Relaxed crystal structures

La3AgO (Cmcm), relaxed in r2SCAN+rVV10:
{"group": "Cmcm", "cell": {"a": 3.859, "b": 12.983, "c": 10.086}, "sites": [["La", "4c", 0, 0.0563, 0.25], ["La", "8f", 0, 0.3756, 0.0538], ["Ag", "4c", 0, 0.753, 0.25], ["O", "4a", 0, 0, 0]]}

Pd3Pb2Sb (Cmc21), relaxed in r2SCAN+rVV10:
{"group": "Cmc2_1", "cell": {"a": 12.344, "b": 7.114, "c": 5.782}, "sites": [["Pd", "4a", 0, 0.0312, 0], ["Pd", "8b", 0.1472, 0.4755, 0.0101], ["Pb", "8b", 0.1735, 0.162, 0.7334], ["Sb", "4a", 0, 0.3149, 0.2921]]}

Ru5Rh3 (Pmm2), relaxed in r2SCAN+rVV10:
{"group": "Pmm2", "cell": {"a": 2.697, "b": 4.265, "c": 9.359}, "sites": [["Ru", "1a", 0, 0, 0], ["Ru", "1a", 0, 0, 0.4945], ["Ru", "1b", 0, 0.5, 0.1657], ["Ru", "1c", 0.5, 0, 0.2482], ["Ru", "1d", 0.5, 0.5, 0.4111], ["Rh", "1b", 0, 0.5, 0.6617], ["Rh", "1c", 0.5, 0, 0.7479], ["Rh", "1d", 0.5, 0.5, 0.9157]]}

Nb2CuSi2 (C2/m), relaxed in r2SCAN+rVV10:
{"group": "C2/m", "cell": {"a": 9.672, "b": 3.668, "c": 9.153, "beta": 117.44}, "sites": [["Nb", "4i", -0.0142, 0, 0.3212], ["Nb", "4i", 0.1909, 0, 0.1006], ["Cu", "4i", 0.2895, 0, 0.653], ["Si", "4i", 0.3604, 0, 0.4348], ["Si", "4i", 0.4736, 0, 0.1126]]}

Ni5Cu2Sb (I4/mmm), relaxed in r2SCAN+rVV10:
{"group": "I4/mmm", "cell": {"a": 3.705, "c": 13.479}, "sites": [["Ni", "2a", 0, 0, 0], ["Ni", "8g", 0, 0.5, 0.1309], ["Cu", "4e", 0, 0, 0.2484], ["Sb", "2b", 0, 0, 0.5]]}

Pd3Pb2Sb (P63/mmc), relaxed in r2SCAN+rVV10:
{"group": "P6_3/mmc", "cell": {"a": 4.117, "c": 17.268}, "sites": [["Pd", "2a", 0, 0, 0], ["Pd", "4e", 0, 0, 0.1694], ["Pb", "4f", "1/3", "2/3", 0.9155], ["Sb", "2c", "1/3", "2/3", 0.25]]}
